Relaxed crystal structures

LiVF5 (C2/c), relaxed in r2SCAN+U:
{"group": "C2/c", "cell": {"a": 8.206, "b": 6.33, "c": 7.428, "beta": 117.51}, "sites": [["Li", "4e", 0, 0.4702, 0.25], ["V", "4a", 0, 0, 0], ["F", "4e", 0, 0.9192, 0.25], ["F", "8f", 0.0263, 0.2821, 0.4585], ["F", "8f", 0.2426, 0.0362, 0.1314]]}

CaVF5 (C2/c), relaxed in r2SCAN+U:
{"group": "C2/c", "cell": {"a": 9.046, "b": 6.462, "c": 7.687, "beta": 115.31}, "sites": [["Ca", "4e", 0, 0.5463, 0.25], ["V", "4a", 0, 0, 0], ["F", "4e", 0, 0.9125, 0.25], ["F", "8f", 0.0118, 0.2956, 0.4686], ["F", "8f", 0.2304, 0.0199, 0.1192]]}

Rb2VF5 (P4/mmm), relaxed in r2SCAN+U:
{"group": "P4/mmm", "cell": {"a": 6.166, "c": 4.002}, "sites": [["Rb", "2e", 0, 0.5, 0.5], ["V", "1a", 0, 0, 0], ["F", "1b", 0, 0, 0.5], ["F", "4j", 0.2191, 0.2191, 0]]}

Na2VF4 (Pbam), relaxed in r2SCAN+U:
{"group": "Pbam", "cell": {"a": 5.593, "b": 9.678, "c": 3.187}, "sites": [["Na", "4h", 0.0669, 0.3184, 0.5], ["V", "2a", 0, 0, 0], ["F", "4h", 0.2354, 0.043, 0.5], ["F", "4g", 0.3594, 0.3028, 0]]}

Na2Ca3V2F12 (C2/m), relaxed in r2SCAN+U:
{"group": "C2/m", "cell": {"a": 12.491, "b": 5.951, "c": 7.36, "beta": 106.23}, "sites": [["Na", "4i", 0.3029, 0, 0.1471], ["Ca", "4i", 0.3042, 0, 0.6419], ["Ca", "2c", 0, 0, 0.5], ["V", "4g", 0, 0.2476, 0], ["F", "8j", 0.1498, 0.2383, 0.5532], ["F", "8j", 0.1695, 0.2648, 0.1064], ["F", "4i", 0.4977, 0, 0.1986], ["F", "4i", -0.0106, 0, 0.1925]]}

Na2Sr3V2F12 (C2/m), relaxed in r2SCAN+U:
{"group": "C2/m", "cell": {"a": 13.016, "b": 6.125, "c": 7.625, "beta": 105.54}, "sites": [["Na", "4i", 0.2992, 0, 0.1386], ["Sr", "4i", 0.3075, 0, 0.6512], ["Sr", "2c", 0, 0, 0.5], ["V", "4g", 0, 0.2473, 0], ["F", "8j", 0.153, 0.2449, 0.5687], ["F", "8j", 0.1639, 0.2594, 0.0869], ["F", "4i", 0.4959, 0, 0.1866], ["F", "4i", -0.002, 0, 0.1857]]}

Li2Ca3V2F12 (C2/m), relaxed in r2SCAN+U:
{"group": "C2/m", "cell": {"a": 12.198, "b": 5.865, "c": 7.457, "beta": 105.37}, "sites": [["Li", "4i", 0.2657, 0, 0.061], ["Ca", "4i", 0.3049, 0, 0.6374], ["Ca", "2c", 0, 0, 0.5], ["V", "4g", 0, 0.2487, 0], ["F", "8j", 0.1494, 0.2342, 0.5457], ["F", "8j", 0.1761, 0.2638, 0.0982], ["F", "4i", 0.4984, 0, 0.1954], ["F", "4i", -0.0122, 0, 0.1909]]}

NaCaVF5 (C2/m), relaxed in r2SCAN+U:
{"group": "C2/m", "cell": {"a": 12.885, "b": 5.981, "c": 8.232, "beta": 135.12}, "sites": [["Ca", "4i", 0.3658, 0, 0.1951], ["Na", "4i", 0.8364, 0, 0.4166], ["V", "4g", 0, 0.2454, 0], ["F", "8j", 0.1966, 0.2621, 0.0921], ["F", "4i", 0.0764, 0, 0.2381], ["F", "4i", 0.57, 0, 0.2361], ["F", "4h", 0, 0.2643, 0.5]]}

Na2Ca3V2F12 (C2/m), relaxed in r2SCAN+U:
{"group": "C2/m", "cell": {"a": 12.688, "b": 5.881, "c": 7.356, "beta": 108.21}, "sites": [["Ca", "4i", 0.3093, 0, 0.1734], ["Na", "4i", 0.3014, 0, 0.6357], ["Ca", "2c", 0, 0, 0.5], ["V", "4g", 0, 0.2488, 0], ["F", "8j", 0.1472, 0.2497, 0.5795], ["F", "8j", 0.1691, 0.2625, 0.0794], ["F", "4i", 0.4988, 0, 0.1994], ["F", "4i", 0.0026, 0, 0.1982]]}

Na2Ca3V2F12 (Cm), relaxed in r2SCAN+U:
{"group": "Cm", "cell": {"a": 12.573, "b": 5.895, "c": 7.36, "beta": 107.1}, "sites": [["Ca", "2a", 0.309, 0, 0.168], ["Na", "2a", 0.6941, 0, 0.8328], ["Ca", "2a", 0.3043, 0, 0.6453], ["Na", "2a", 0.6964, 0, 0.3656], ["Ca", "2a", 0.0042, 0, 0.5045], ["V", "4b", 0.0046, 0.2482, 0.0058], ["F", "4b", 0.1548, 0.2352, 0.5702], ["F", "4b", 0.857, 0.2591, 0.4368], ["F", "4b", 0.173, 0.2568, 0.102], ["F", "4b", 0.8337, 0.2719, 0.9142], ["F", "2a", 0.4988, 0, 0.2027], ["F", "2a", 0.5019, 0, 0.8045], ["F", "2a", 0.9957, 0, 0.1986], ["F", "2a", 0.0046, 0, 0.8076]]}

NaCaVF5 (C2/m), relaxed in r2SCAN:
{"group": "C2/m", "cell": {"a": 12.876, "b": 5.907, "c": 8.278, "beta": 135.17}, "sites": [["Ca", "4i", 0.3677, 0, 0.196], ["Na", "4i", 0.8344, 0, 0.4152], ["V", "4g", 0, 0.2435, 0], ["F", "8j", 0.1958, 0.2606, 0.0908], ["F", "4i", 0.0781, 0, 0.2406], ["F", "4i", 0.5716, 0, 0.2365], ["F", "4h", 0, 0.263, 0.5]]}

NaCaVF5 (C2/m), relaxed in r2SCAN+U:
{"group": "C2/m", "cell": {"a": 13.254, "b": 5.979, "c": 8.192, "beta": 136.13}, "sites": [["Na", "4i", 0.3585, 0, 0.194], ["Ca", "4i", 0.8298, 0, 0.3966], ["V", "4g", 0, 0.2484, 0], ["F", "8j", 0.1899, 0.2622, 0.0897], ["F", "4i", 0.0892, 0, 0.252], ["F", "4i", 0.5969, 0, 0.256], ["F", "4h", 0, 0.2365, 0.5]]}

NaCaVF5 (Cc), relaxed in r2SCAN+U:
{"group": "Cc", "cell": {"a": 11.49, "b": 5.372, "c": 7.428, "beta": 109.63}, "sites": [["Ca", "4a", 0.322, 0.9647, 0.174], ["Na", "4a", 0.6671, 0.0304, 0.8417], ["V", "4a", 0.0019, -0.0031, 0.0079], ["F", "4a", -0.0038, 0.1815, 0.2538], ["F", "4a", 0.1488, 0.2276, 1.0418], ["F", "4a", 0.8479, 0.242, 0.9039], ["F", "4a", 0.867, 0.7317, -0.0239], ["F", "4a", 0.1491, 0.7473, 0.1133]]}

NaCaVF5 (Pmc21), relaxed in r2SCAN+U:
{"group": "Pmc2_1", "cell": {"a": 3.269, "b": 6.201, "c": 9.425}, "sites": [["Ca", "2b", 0.5, 0.7789, 0.332], ["Na", "2b", 0.5, 0.7243, 0.6714], ["V", "2a", 0, 0.7517, -0.0034], ["F", "2a", 0, 0.2624, -0.0038], ["F", "2a", 0, 0.6013, 0.1963], ["F", "2a", 0, 0.9368, 0.8107], ["F", "2b", 0.5, 0.914, 0.0862], ["F", "2b", 0.5, 0.5925, 0.9039]]}
